Relaxed structures from a DFT study of Ge on Mo's site in Mo (Im-3m)

They can include metastable forms and reference structures, such as a clean host or a free molecule. Learned potentials proposed many of the starting structures, and made any amorphous part.

A periodic cell (GeMo127), relaxed in PBEsol:
128
Lattice="0 12.5188 0 12.5188 0 0 0 0 -12.5188" pbc="T T T"
Mo 0 12.517 -12.498
Mo 1.579 1.579 -10.968
Mo 4.699 1.566 -10.953
Mo 7.822 1.566 -10.952
Mo 10.942 1.579 -10.968
Mo 1.565 4.7 -10.953
Mo 4.693 4.694 -10.955
Mo 7.828 4.694 -10.955
Mo 10.957 4.7 -10.953
Mo 1.565 7.823 -10.952
Mo 4.693 7.829 -10.955
Mo 7.828 7.829 -10.955
Mo 10.956 7.823 -10.953
Mo 1.578 10.943 -10.967
Mo 10.942 10.943 -10.967
Mo 4.699 10.958 -10.953
Mo 7.822 10.958 -10.953
Ge 0.001 0.002 -9.389
Mo 0 3.104 -9.393
Mo 3.133 3.131 -9.393
Mo 6.259 3.127 -9.393
Mo 9.386 3.131 -9.393
Mo 0 6.258 -9.393
Mo 3.129 6.258 -9.393
Mo 6.259 6.258 -9.393
Mo 9.39 6.258 -9.393
Mo 0 9.412 -9.393
Mo 3.133 9.384 -9.393
Mo 6.259 9.388 -9.393
Mo 9.386 9.384 -9.393
Mo 3.106 12.517 -9.393
Mo 6.259 12.517 -9.393
Mo 9.413 12.517 -9.393
Mo 1.579 1.58 -7.812
Mo 4.699 1.566 -7.826
Mo 7.822 1.566 -7.826
Mo 10.942 1.58 -7.812
Mo 1.565 4.7 -7.826
Mo 4.693 4.694 -7.824
Mo 7.828 4.694 -7.823
Mo 10.957 4.7 -7.826
Mo 1.565 7.823 -7.826
Mo 4.693 7.829 -7.823
Mo 7.828 7.829 -7.824
Mo 10.957 7.823 -7.826
Mo 1.579 10.943 -7.812
Mo 10.942 10.943 -7.812
Mo 4.699 10.958 -7.826
Mo 7.822 10.958 -7.826
Mo 0 3.131 -6.26
Mo 3.13 3.129 -6.263
Mo 6.26 3.126 -6.266
Mo 9.389 3.128 -6.263
Mo 0 6.258 -6.264
Mo 3.127 6.258 -6.266
Mo 6.26 6.258 -6.261
Mo 9.392 6.258 -6.266
Mo 0 9.384 -6.26
Mo 3.13 9.388 -6.263
Mo 6.26 9.39 -6.266
Mo 9.389 9.388 -6.263
Mo 0 12.517 -6.287
Mo 3.133 12.517 -6.26
Mo 6.259 12.517 -6.264
Mo 9.386 12.517 -6.26
Mo 1.564 1.566 -4.692
Mo 4.693 1.568 -4.697
Mo 7.828 1.568 -4.697
Mo 10.956 1.566 -4.692
Mo 1.567 4.694 -4.697
Mo 4.697 4.698 -4.694
Mo 7.824 4.698 -4.694
Mo 10.954 4.694 -4.697
Mo 1.567 7.829 -4.697
Mo 4.697 7.825 -4.694
Mo 7.824 7.825 -4.694
Mo 10.954 7.829 -4.697
Mo 1.565 10.958 -4.692
Mo 4.693 10.955 -4.697
Mo 7.828 10.955 -4.697
Mo 10.956 10.958 -4.692
Mo 0 3.127 -3.134
Mo 3.127 3.126 -3.133
Mo 6.26 3.13 -3.133
Mo 9.392 3.126 -3.133
Mo 0 6.258 -3.134
Mo 3.132 6.258 -3.133
Mo 6.26 6.258 -3.133
Mo 9.388 6.258 -3.133
Mo 0 9.388 -3.134
Mo 3.127 9.39 -3.133
Mo 6.259 9.386 -3.133
Mo 9.392 9.39 -3.133
Mo 0 12.517 -3.133
Mo 3.129 12.517 -3.134
Mo 6.259 12.517 -3.134
Mo 9.39 12.517 -3.134
Mo 1.565 1.566 -1.568
Mo 4.693 1.568 -1.562
Mo 7.828 1.568 -1.562
Mo 10.957 1.566 -1.568
Mo 1.567 4.694 -1.562
Mo 4.697 4.698 -1.566
Mo 7.824 4.698 -1.566
Mo 10.954 4.694 -1.562
Mo 1.567 7.829 -1.562
Mo 4.697 7.825 -1.566
Mo 7.824 7.825 -1.566
Mo 10.954 7.829 -1.562
Mo 1.565 10.958 -1.568
Mo 4.693 10.955 -1.562
Mo 7.828 10.955 -1.562
Mo 10.956 10.957 -1.568
Mo 0 3.131 -0.007
Mo 3.13 3.128 -0.003
Mo 6.26 3.125 -0.001
Mo 9.389 3.128 -0.003
Mo 0 6.258 -0.003
Mo 3.127 6.258 -0.001
Mo 6.26 6.258 -0.005
Mo 9.392 6.258 -0.001
Mo 0 9.384 -0.007
Mo 3.129 9.388 -0.003
Mo 6.26 9.39 -0.001
Mo 9.39 9.388 -0.003
Mo 3.133 12.517 -0.007
Mo 6.259 12.517 -0.003
Mo 9.386 12.517 -0.007
